Relaxed structures from a DFT study of these cases, among others:
- the reaction Ga* + F* + HCl(g) → GaCl* + HF(g) at the added Ga atom (originally bonded to 6 F) on GaF3(01-12) with one added GaF3 unit
- the reaction GaCl* + 2 F* → GaF2Cl(g) at the added Ga atom (originally bonded to 6 F) on GaF3(01-12) with one added GaF3 unit
- the reaction Ga* + 3 F* → GaF3(g) at the added Ga atom (originally bonded to 6 F) on GaF3(01-12) with one added GaF3 unit
- the reaction Ga* + 3 F* + HCl(g) → GaF2Cl(g) + HF(g) at the added Ga atom (originally bonded to 6 F) on GaF3(01-12) with one added GaF3 unit
- the etch reaction GaF3(s) + HCl(g) → GaF2Cl(g) + HF(g) of bulk GaF3 (R-3c)
- gaseous GaF2Cl
- the reaction Ga* + F* + SiCl4(g) → GaCl* + SiFCl3(g) at the added Ga atom (originally bonded to 6 F) on GaF3(01-12) with one added GaF3 unit
- the reaction Ga* + 3 F* + SiCl4(g) → GaF2Cl(g) + SiFCl3(g) at the added Ga atom (originally bonded to 6 F) on GaF3(01-12) with one added GaF3 unit

They can include metastable forms and reference structures, such as a clean host or a free molecule. Learned potentials proposed many of the starting structures, and made any amorphous part.

A slab (1 Cl, 146 F and 49 Ga atoms), relaxed in r2SCAN+rVV10 with the first 56 atoms held:
196
Lattice="14.2072 0 0 0.9766 14.1736 0 0 0 32.5" pbc="T T F"
F 6.819 0.623 6
F 13.922 0.623 6
F 3.511 4.167 6.001
F 10.614 4.166 6
F 7.306 7.71 6
F 14.411 7.71 6.001
F 3.999 11.253 6.001
F 11.103 11.253 6
F 2.131 0.551 7.268
F 9.235 0.551 7.268
F 4.355 1.89 7.332
F 11.459 1.89 7.331
F 5.927 4.095 7.269
F 13.031 4.095 7.268
F 1.047 5.433 7.332
F 8.151 5.433 7.331
F 2.62 7.638 7.269
F 9.723 7.638 7.268
F 4.843 8.977 7.332
F 11.947 8.977 7.331
F 6.415 11.182 7.269
F 13.519 11.181 7.269
F 1.536 12.52 7.332
F 8.639 12.52 7.331
Ga 0.254 0.226 7.605
Ga 7.357 0.226 7.605
Ga 4.05 3.77 7.606
Ga 11.153 3.77 7.605
Ga 0.742 7.313 7.606
Ga 7.846 7.313 7.605
Ga 4.538 10.857 7.606
Ga 11.642 10.857 7.605
Ga 3.792 0.278 8.02
Ga 10.896 0.278 8.02
Ga 0.484 3.821 8.02
Ga 7.588 3.821 8.02
Ga 4.28 7.365 8.02
Ga 11.384 7.365 8.02
Ga 0.973 10.908 8.02
Ga 8.076 10.908 8.02
F 7.137 2.047 8.249
F 14.241 2.047 8.249
F 2.252 3.317 8.225
F 9.355 3.317 8.225
F 3.829 5.591 8.25
F 10.933 5.591 8.249
F 6.048 6.86 8.226
F 13.151 6.86 8.225
F 7.626 9.134 8.249
F 14.729 9.134 8.25
F 2.74 10.403 8.226
F 9.844 10.403 8.225
F 4.318 12.678 8.249
F 11.421 12.678 8.249
F 6.536 13.947 8.225
F 13.639 13.947 8.225
F 4.574 3.444 9.465
F 11.67 3.446 9.465
F 1.247 6.996 9.484
F 8.357 6.997 9.467
F 5.066 10.532 9.461
F 12.143 10.561 9.496
F 1.747 14.072 9.466
F 8.851 14.085 9.468
F 3.411 0.877 9.71
F 10.525 0.868 9.715
F 7.216 4.426 9.71
F 14.324 4.403 9.715
F 3.937 7.968 9.713
F 11.013 7.981 9.697
F 7.713 11.517 9.71
F 14.79 11.517 9.699
F 2.952 11.51 10.821
F 5.758 0.889 10.853
F 12.871 0.881 10.873
F 1.012 2.216 10.894
F 8.114 2.25 10.876
F 2.467 4.406 10.863
F 9.565 4.438 10.869
F 4.846 5.776 10.876
F 11.917 5.779 10.857
F 6.274 7.996 10.901
F 13.376 7.958 10.941
F 1.516 9.309 10.877
F 8.601 9.339 10.877
F 10.059 11.538 10.915
F 5.294 12.87 10.877
F 12.402 12.869 10.923
Ga 0.461 0.446 11.223
Ga 7.563 0.476 11.221
Ga 4.272 4.008 11.219
Ga 11.371 4.009 11.221
Ga 8.068 7.56 11.228
Ga 4.748 11.091 11.213
Ga 0.989 7.523 11.268
Ga 11.86 11.096 11.288
Ga 11.61 7.557 11.444
Ga 1.207 11.085 11.437
Ga 4.02 0.469 11.477
Ga 11.119 0.474 11.49
Ga 0.722 3.99 11.486
Ga 7.821 4.025 11.478
Ga 4.533 7.551 11.487
Ga 8.306 11.117 11.482
F 2.213 0.034 11.824
F 9.305 0.061 11.834
F 3.736 2.295 11.843
F 10.821 2.307 11.831
F 6.018 3.589 11.832
F 13.115 3.574 11.822
F 0.428 5.801 11.849
F 7.516 5.852 11.842
F 2.756 7.068 11.793
F 9.802 7.119 11.791
F 4.217 9.382 11.842
F 11.296 9.373 11.82
F 13.628 10.648 11.829
F 6.493 10.685 11.821
F 0.919 12.912 11.838
F 7.995 12.946 11.836
F 0.093 1.028 13.025
F 7.168 1.127 12.984
F 3.905 4.641 12.991
F 11.011 4.643 13
F 0.776 8.075 13.036
F 7.818 8.196 13.033
F 4.361 11.734 12.984
F 11.567 11.674 13.082
F 4.545 0.123 13.241
F 11.657 0.176 13.241
F 1.267 3.608 13.236
F 8.359 3.685 13.237
F 5.081 7.227 13.248
F 11.926 7.161 13.226
F 1.819 10.843 13.181
F 8.826 10.788 13.234
F 2.427 0.958 14.424
F 9.531 1.092 14.414
F 13.394 4.515 14.418
F 1.695 5.895 14.438
F 8.686 6.009 14.419
F 12.283 9.459 14.358
F 6.722 11.685 14.412
F 13.899 11.796 14.413
F 4.836 2.432 14.48
F 11.943 2.454 14.482
F 6.268 4.568 14.462
F 3.006 8.177 14.467
F 5.34 9.539 14.494
F 9.092 13.118 14.483
Ga 0.626 0.712 14.739
Ga 7.74 0.739 14.679
Ga 4.465 4.236 14.684
Ga 11.594 4.256 14.692
Ga 4.929 11.32 14.673
Ga 1.26 7.667 14.85
Ga 8.284 7.781 14.755
Ga 12.089 11.305 14.854
F 1.98 13.056 14.888
F 13.708 7.062 14.966
F 14.822 9.499 15.019
Ga 1.402 11.251 14.998
Ga 4.242 0.668 15.087
Ga 11.312 0.711 15.092
Ga 0.998 4.215 15.076
Ga 8.084 4.25 15.079
Ga 11.976 7.726 15.061
Ga 4.781 7.764 15.106
F 10.108 8.056 15.094
Ga 8.52 11.349 15.083
F 3.242 10.85 15.348
F 6.098 0.283 15.39
F 13.18 0.294 15.426
F 2.843 3.749 15.402
F 9.938 3.834 15.377
F 4.31 5.915 15.442
F 6.632 7.303 15.388
F 8.041 9.486 15.4
F 10.333 10.893 15.361
F 4.766 12.976 15.449
F 11.811 13.078 15.38
F 0.532 2.377 15.488
F 7.602 2.412 15.453
F 11.487 5.915 15.537
F 12.742 10.85 16.548
F 3.826 1.213 16.686
F 10.947 1.308 16.688
F 0.596 4.811 16.663
F 7.761 4.883 16.668
F 4.487 8.33 16.726
F 12.489 8.362 16.737
F 8.101 11.889 16.685
F 1.029 11.069 16.808
Cl 1.329 7.894 17.151
Ga 13.968 9.592 17.26
F 13.753 9.782 18.957

A slab (144 F and 48 Ga atoms), relaxed in r2SCAN+rVV10 with the first 56 atoms held:
192
Lattice="14.2072 0 0 0.9766 14.1736 0 0 0 32.5" pbc="T T F"
F 6.819 0.623 6
F 13.922 0.623 6
F 3.511 4.167 6.001
F 10.614 4.166 6
F 7.306 7.71 6
F 14.411 7.71 6.001
F 3.999 11.253 6.001
F 11.103 11.253 6
F 2.131 0.551 7.268
F 9.235 0.551 7.268
F 4.355 1.89 7.332
F 11.459 1.89 7.331
F 5.927 4.095 7.269
F 13.031 4.095 7.268
F 1.047 5.433 7.332
F 8.151 5.433 7.331
F 2.62 7.638 7.269
F 9.723 7.638 7.268
F 4.843 8.977 7.332
F 11.947 8.977 7.331
F 6.415 11.182 7.269
F 13.519 11.181 7.269
F 1.536 12.52 7.332
F 8.639 12.52 7.331
Ga 0.254 0.226 7.605
Ga 7.357 0.226 7.605
Ga 4.05 3.77 7.606
Ga 11.153 3.77 7.605
Ga 0.742 7.313 7.606
Ga 7.846 7.313 7.605
Ga 4.538 10.857 7.606
Ga 11.642 10.857 7.605
Ga 3.792 0.278 8.02
Ga 10.896 0.278 8.02
Ga 0.484 3.821 8.02
Ga 7.588 3.821 8.02
Ga 4.28 7.365 8.02
Ga 11.384 7.365 8.02
Ga 0.973 10.908 8.02
Ga 8.076 10.908 8.02
F 7.137 2.047 8.249
F 14.241 2.047 8.249
F 2.252 3.317 8.225
F 9.355 3.317 8.225
F 3.829 5.591 8.25
F 10.933 5.591 8.249
F 6.048 6.86 8.226
F 13.151 6.86 8.225
F 7.626 9.134 8.249
F 14.729 9.134 8.25
F 2.74 10.403 8.226
F 9.844 10.403 8.225
F 4.318 12.678 8.249
F 11.421 12.678 8.249
F 6.536 13.947 8.225
F 13.639 13.947 8.225
F 4.571 3.447 9.466
F 11.675 3.447 9.466
F 1.263 6.991 9.466
F 8.367 6.991 9.466
F 5.059 10.534 9.466
F 12.163 10.534 9.466
F 1.751 14.078 9.466
F 8.855 14.077 9.466
F 3.422 0.876 9.711
F 10.526 0.877 9.711
F 7.218 4.42 9.711
F 14.321 4.42 9.711
F 3.91 7.964 9.712
F 11.014 7.963 9.711
F 7.706 11.507 9.712
F 14.81 11.507 9.712
F 5.771 0.884 10.862
F 12.875 0.884 10.863
F 1.016 2.24 10.876
F 8.12 2.24 10.875
F 2.463 4.428 10.862
F 9.567 4.428 10.862
F 4.812 5.784 10.876
F 11.916 5.784 10.876
F 6.259 7.971 10.863
F 13.363 7.971 10.863
F 1.505 9.327 10.876
F 8.608 9.327 10.876
F 2.952 11.515 10.863
F 10.056 11.514 10.862
F 5.301 12.871 10.876
F 12.405 12.87 10.876
Ga 0.471 0.465 11.22
Ga 7.575 0.465 11.22
Ga 4.267 4.008 11.22
Ga 11.371 4.008 11.22
Ga 0.96 7.552 11.221
Ga 8.063 7.551 11.22
Ga 4.756 11.095 11.221
Ga 11.86 11.095 11.22
Ga 4.029 0.47 11.482
Ga 11.132 0.47 11.482
Ga 0.721 4.013 11.482
Ga 7.824 4.013 11.482
Ga 4.517 7.557 11.482
Ga 11.621 7.556 11.482
Ga 1.21 11.1 11.482
Ga 8.313 11.1 11.482
F 2.22 0.048 11.827
F 9.323 0.048 11.826
F 3.734 2.298 11.84
F 10.838 2.298 11.84
F 6.015 3.591 11.826
F 13.119 3.591 11.826
F 0.426 5.842 11.84
F 7.53 5.842 11.84
F 2.708 7.135 11.827
F 9.812 7.135 11.826
F 4.222 9.385 11.84
F 11.326 9.385 11.84
F 6.504 10.678 11.827
F 13.608 10.678 11.826
F 0.915 12.928 11.84
F 8.018 12.928 11.839
F 0.107 1.099 12.99
F 7.21 1.098 12.989
F 3.902 4.642 12.99
F 11.006 4.641 12.99
F 0.595 8.185 12.99
F 7.699 8.185 12.991
F 4.392 11.729 12.991
F 11.495 11.728 12.99
F 4.567 0.128 13.236
F 11.672 0.128 13.236
F 1.26 3.671 13.236
F 8.364 3.672 13.236
F 5.056 7.215 13.236
F 12.159 7.214 13.236
F 1.749 10.758 13.236
F 8.852 10.758 13.236
F 9.584 1.015 14.448
F 6.276 4.559 14.447
F 13.379 4.559 14.45
F 10.072 8.102 14.45
F 2.48 1.015 14.453
F 4.858 2.434 14.474
F 11.961 2.434 14.48
F 1.55 5.977 14.476
F 8.654 5.977 14.48
F 2.968 8.102 14.451
F 5.347 9.521 14.476
F 12.451 9.52 14.474
F 6.765 11.646 14.453
F 13.869 11.645 14.451
F 2.039 13.064 14.476
F 9.144 13.063 14.473
Ga 0.679 0.688 14.682
Ga 7.784 0.687 14.68
Ga 4.475 4.231 14.681
Ga 11.578 4.231 14.682
Ga 1.167 7.774 14.681
Ga 8.271 7.775 14.682
Ga 4.964 11.318 14.682
Ga 12.068 11.317 14.681
Ga 4.282 0.671 15.097
Ga 11.384 0.669 15.097
Ga 0.973 4.214 15.097
Ga 8.076 4.213 15.097
Ga 4.77 7.758 15.098
Ga 11.873 7.757 15.097
Ga 1.462 11.3 15.098
Ga 8.567 11.301 15.097
F 6.137 0.236 15.371
F 13.24 0.237 15.372
F 0.521 2.363 15.435
F 7.625 2.361 15.434
F 2.828 3.781 15.371
F 9.931 3.782 15.372
F 4.318 5.906 15.435
F 11.421 5.906 15.436
F 6.625 7.325 15.372
F 13.729 7.324 15.372
F 1.01 9.45 15.436
F 8.114 9.45 15.436
F 3.317 10.868 15.372
F 10.422 10.866 15.371
F 4.806 12.994 15.436
F 11.909 12.991 15.434
F 3.925 1.241 16.701
F 11.018 1.231 16.701
F 0.613 4.781 16.7
F 7.709 4.775 16.701
F 4.408 8.325 16.701
F 11.514 8.326 16.7
F 1.102 11.867 16.701
F 8.211 11.87 16.701

A slab (144 F and 48 Ga atoms), relaxed in r2SCAN+rVV10 with the first 56 atoms held:
192
Lattice="14.2072 0 0 0.9766 14.1736 0 0 0 32.5" pbc="T T F"
F 6.819 0.623 6
F 13.922 0.623 6
F 3.511 4.167 6.001
F 10.614 4.166 6
F 7.306 7.71 6
F 14.411 7.71 6.001
F 3.999 11.253 6.001
F 11.103 11.253 6
F 2.131 0.551 7.268
F 9.235 0.551 7.268
F 4.355 1.89 7.332
F 11.459 1.89 7.331
F 5.927 4.095 7.269
F 13.031 4.095 7.268
F 1.047 5.433 7.332
F 8.151 5.433 7.331
F 2.62 7.638 7.269
F 9.723 7.638 7.268
F 4.843 8.977 7.332
F 11.947 8.977 7.331
F 6.415 11.182 7.269
F 13.519 11.181 7.269
F 1.536 12.52 7.332
F 8.639 12.52 7.331
Ga 0.254 0.226 7.605
Ga 7.357 0.226 7.605
Ga 4.05 3.77 7.606
Ga 11.153 3.77 7.605
Ga 0.742 7.313 7.606
Ga 7.846 7.313 7.605
Ga 4.538 10.857 7.606
Ga 11.642 10.857 7.605
Ga 3.792 0.278 8.02
Ga 10.896 0.278 8.02
Ga 0.484 3.821 8.02
Ga 7.588 3.821 8.02
Ga 4.28 7.365 8.02
Ga 11.384 7.365 8.02
Ga 0.973 10.908 8.02
Ga 8.076 10.908 8.02
F 7.137 2.047 8.249
F 14.241 2.047 8.249
F 2.252 3.317 8.225
F 9.355 3.317 8.225
F 3.829 5.591 8.25
F 10.933 5.591 8.249
F 6.048 6.86 8.226
F 13.151 6.86 8.225
F 7.626 9.134 8.249
F 14.729 9.134 8.25
F 2.74 10.403 8.226
F 9.844 10.403 8.225
F 4.318 12.678 8.249
F 11.421 12.678 8.249
F 6.536 13.947 8.225
F 13.639 13.947 8.225
F 4.568 3.445 9.467
F 11.674 3.447 9.465
F 1.275 6.969 9.453
F 8.364 6.994 9.47
F 5.065 10.537 9.472
F 12.126 10.56 9.486
F 1.757 14.084 9.463
F 8.85 14.081 9.469
F 3.418 0.873 9.713
F 10.529 0.869 9.715
F 7.213 4.421 9.711
F 14.319 4.409 9.715
F 3.921 7.959 9.716
F 11.008 7.961 9.708
F 7.716 11.499 9.72
F 14.815 11.542 9.688
F 13.371 7.948 10.838
F 1.538 9.306 10.822
F 2.966 11.504 10.844
F 5.761 0.885 10.86
F 12.877 0.88 10.875
F 1.006 2.229 10.904
F 8.112 2.245 10.882
F 2.457 4.415 10.868
F 9.56 4.434 10.857
F 4.813 5.779 10.881
F 11.919 5.782 10.866
F 6.265 7.972 10.875
F 8.609 9.333 10.893
F 10.055 11.528 10.918
F 5.299 12.867 10.893
F 12.413 12.868 10.925
Ga 0.47 0.452 11.22
Ga 7.567 0.467 11.224
Ga 4.264 4.005 11.22
Ga 11.363 4.013 11.217
Ga 0.968 7.545 11.196
Ga 8.071 7.555 11.227
Ga 4.76 11.089 11.235
Ga 11.859 11.092 11.284
Ga 1.211 11.076 11.426
Ga 4.025 0.467 11.483
Ga 11.124 0.473 11.488
Ga 0.712 4.009 11.487
Ga 7.821 4.019 11.482
Ga 4.524 7.552 11.49
Ga 11.626 7.555 11.471
Ga 8.313 11.107 11.502
F 13.631 10.571 11.704
F 2.219 0.047 11.831
F 9.311 0.056 11.83
F 3.733 2.295 11.846
F 10.824 2.31 11.827
F 6.012 3.593 11.829
F 13.11 3.596 11.835
F 0.433 5.838 11.838
F 7.528 5.846 11.845
F 2.712 7.128 11.823
F 9.816 7.123 11.825
F 4.227 9.379 11.85
F 11.312 9.363 11.843
F 0.96 12.905 11.816
F 8 12.936 11.845
F 6.504 10.685 11.851
F 0.09 1.021 13.027
F 7.169 1.11 12.987
F 3.891 4.638 12.991
F 10.997 4.67 12.983
F 0.612 8.193 12.963
F 7.709 8.195 13.002
F 4.384 11.727 13.018
F 11.553 11.655 13.061
F 11.658 0.204 13.245
F 1.233 3.633 13.242
F 8.364 3.687 13.241
F 5.066 7.207 13.247
F 12.196 7.224 13.221
F 1.813 10.716 13.161
F 4.535 0.121 13.252
F 8.818 10.769 13.273
F 13.937 11.854 13.849
F 9.529 1.063 14.41
F 6.266 4.552 14.43
F 1.568 5.936 14.399
F 10.11 8.126 14.413
F 12.599 9.548 14.441
F 2.406 0.918 14.462
F 4.829 2.416 14.475
F 11.933 2.494 14.476
F 13.378 4.581 14.468
F 8.653 6.002 14.499
F 2.977 8.046 14.451
F 5.207 9.525 14.516
F 9.107 13.087 14.459
Ga 1.183 7.721 14.635
F 6.714 11.562 14.64
Ga 0.604 0.713 14.746
Ga 7.737 0.699 14.679
Ga 4.47 4.217 14.675
Ga 11.563 4.294 14.681
Ga 8.307 7.804 14.687
Ga 4.87 11.315 14.738
Ga 12.324 11.371 14.795
Ga 1.201 11.247 14.913
F 1.856 13.038 14.92
Ga 4.243 0.658 15.101
Ga 11.307 0.753 15.092
Ga 0.972 4.224 15.093
Ga 8.064 4.226 15.097
Ga 4.772 7.729 15.119
Ga 11.916 7.827 15.058
Ga 8.668 11.304 15.13
F 10.561 10.921 15.345
F 6.096 0.241 15.387
F 7.593 2.375 15.439
F 2.823 3.766 15.364
F 9.92 3.834 15.384
F 11.429 5.968 15.425
F 13.763 7.307 15.358
F 6.638 7.38 15.374
F 1.061 9.417 15.38
F 3.111 10.966 15.385
F 11.94 13.08 15.395
F 13.16 0.356 15.456
F 0.521 2.393 15.485
F 4.331 5.881 15.456
F 8.206 9.453 15.494
F 4.742 12.991 15.477
F 13.9 11.344 16.095
F 3.853 1.24 16.693
F 10.907 1.332 16.685
F 7.67 4.786 16.696
F 0.662 4.851 16.686
F 4.382 8.28 16.725
F 11.57 8.386 16.666
F 8.37 11.902 16.734

A slab (144 F and 48 Ga atoms), relaxed in r2SCAN+rVV10 with the first 56 atoms held:
192
Lattice="14.2072 0 0 0.9766 14.1736 0 0 0 32.5" pbc="T T F"
F 6.819 0.623 6
F 13.922 0.623 6
F 3.511 4.167 6.001
F 10.614 4.166 6
F 7.306 7.71 6
F 14.411 7.71 6.001
F 3.999 11.253 6.001
F 11.103 11.253 6
F 2.131 0.551 7.268
F 9.235 0.551 7.268
F 4.355 1.89 7.332
F 11.459 1.89 7.331
F 5.927 4.095 7.269
F 13.031 4.095 7.268
F 1.047 5.433 7.332
F 8.151 5.433 7.331
F 2.62 7.638 7.269
F 9.723 7.638 7.268
F 4.843 8.977 7.332
F 11.947 8.977 7.331
F 6.415 11.182 7.269
F 13.519 11.181 7.269
F 1.536 12.52 7.332
F 8.639 12.52 7.331
Ga 0.254 0.226 7.605
Ga 7.357 0.226 7.605
Ga 4.05 3.77 7.606
Ga 11.153 3.77 7.605
Ga 0.742 7.313 7.606
Ga 7.846 7.313 7.605
Ga 4.538 10.857 7.606
Ga 11.642 10.857 7.605
Ga 3.792 0.278 8.02
Ga 10.896 0.278 8.02
Ga 0.484 3.821 8.02
Ga 7.588 3.821 8.02
Ga 4.28 7.365 8.02
Ga 11.384 7.365 8.02
Ga 0.973 10.908 8.02
Ga 8.076 10.908 8.02
F 7.137 2.047 8.249
F 14.241 2.047 8.249
F 2.252 3.317 8.225
F 9.355 3.317 8.225
F 3.829 5.591 8.25
F 10.933 5.591 8.249
F 6.048 6.86 8.226
F 13.151 6.86 8.225
F 7.626 9.134 8.249
F 14.729 9.134 8.25
F 2.74 10.403 8.226
F 9.844 10.403 8.225
F 4.318 12.678 8.249
F 11.421 12.678 8.249
F 6.536 13.947 8.225
F 13.639 13.947 8.225
F 4.571 3.447 9.466
F 11.675 3.447 9.466
F 1.263 6.991 9.466
F 8.367 6.991 9.466
F 5.059 10.534 9.466
F 12.163 10.534 9.466
F 1.752 14.078 9.466
F 8.855 14.077 9.466
F 3.422 0.877 9.712
F 10.525 0.877 9.711
F 7.218 4.42 9.711
F 14.321 4.42 9.711
F 3.91 7.964 9.712
F 11.014 7.964 9.711
F 7.706 11.507 9.711
F 14.81 11.507 9.712
F 5.771 0.884 10.862
F 12.875 0.884 10.862
F 1.016 2.241 10.875
F 8.12 2.24 10.876
F 2.463 4.428 10.863
F 9.567 4.428 10.862
F 4.812 5.784 10.876
F 11.916 5.784 10.875
F 6.259 7.971 10.862
F 13.363 7.971 10.862
F 1.505 9.327 10.876
F 8.608 9.327 10.876
F 2.952 11.515 10.862
F 10.055 11.515 10.863
F 5.301 12.871 10.876
F 12.404 12.87 10.876
Ga 0.471 0.465 11.22
Ga 7.575 0.465 11.22
Ga 4.267 4.008 11.221
Ga 11.371 4.008 11.22
Ga 0.96 7.552 11.221
Ga 8.063 7.552 11.22
Ga 4.755 11.095 11.22
Ga 11.859 11.095 11.221
Ga 4.029 0.47 11.482
Ga 11.132 0.47 11.482
Ga 0.721 4.014 11.482
Ga 7.825 4.013 11.482
Ga 4.517 7.557 11.482
Ga 11.621 7.557 11.482
Ga 1.209 11.1 11.482
Ga 8.313 11.1 11.482
F 2.22 0.048 11.826
F 9.323 0.048 11.826
F 3.734 2.298 11.84
F 10.838 2.298 11.839
F 6.016 3.592 11.826
F 13.119 3.592 11.826
F 0.426 5.842 11.84
F 7.53 5.842 11.84
F 2.708 7.135 11.826
F 9.812 7.135 11.826
F 4.222 9.385 11.84
F 11.326 9.385 11.84
F 6.504 10.678 11.826
F 13.607 10.678 11.826
F 0.915 12.929 11.84
F 8.018 12.929 11.84
F 0.107 1.099 12.99
F 7.21 1.099 12.99
F 3.903 4.642 12.99
F 11.006 4.642 12.99
F 0.595 8.186 12.99
F 7.698 8.186 12.99
F 4.391 11.729 12.99
F 11.494 11.729 12.991
F 4.568 0.128 13.236
F 11.671 0.128 13.236
F 1.26 3.672 13.236
F 8.364 3.672 13.236
F 5.056 7.215 13.236
F 12.16 7.215 13.236
F 1.748 10.759 13.236
F 8.852 10.758 13.236
F 2.48 1.016 14.45
F 10.072 8.103 14.447
F 6.764 11.646 14.449
F 9.584 1.016 14.45
F 4.858 2.434 14.477
F 11.962 2.433 14.474
F 6.277 4.559 14.451
F 13.38 4.559 14.451
F 1.55 5.977 14.476
F 8.655 5.978 14.476
F 2.968 8.102 14.452
F 5.347 9.52 14.476
F 12.45 9.521 14.479
F 13.868 11.646 14.45
F 2.039 13.064 14.476
F 9.142 13.064 14.476
Ga 0.679 0.688 14.681
Ga 7.783 0.688 14.681
Ga 4.475 4.231 14.681
Ga 11.579 4.23 14.68
Ga 1.167 7.774 14.682
Ga 8.271 7.775 14.681
Ga 4.963 11.318 14.681
Ga 12.067 11.318 14.682
Ga 4.281 0.671 15.097
Ga 11.385 0.671 15.097
Ga 0.974 4.214 15.097
Ga 8.078 4.214 15.097
Ga 4.77 7.758 15.098
Ga 11.872 7.757 15.097
Ga 1.462 11.301 15.097
Ga 8.565 11.3 15.097
F 6.136 0.238 15.371
F 13.24 0.237 15.371
F 0.522 2.363 15.436
F 7.625 2.363 15.435
F 2.829 3.781 15.371
F 9.933 3.78 15.371
F 4.318 5.906 15.436
F 11.421 5.906 15.434
F 6.625 7.324 15.371
F 13.728 7.325 15.372
F 1.01 9.45 15.435
F 8.114 9.449 15.435
F 3.317 10.867 15.371
F 10.421 10.869 15.372
F 4.806 12.993 15.435
F 11.91 12.994 15.436
F 3.919 1.236 16.701
F 11.026 1.24 16.7
F 0.614 4.782 16.701
F 7.72 4.782 16.701
F 4.411 8.326 16.701
F 11.507 8.32 16.701
F 1.102 11.867 16.701
F 8.202 11.867 16.7
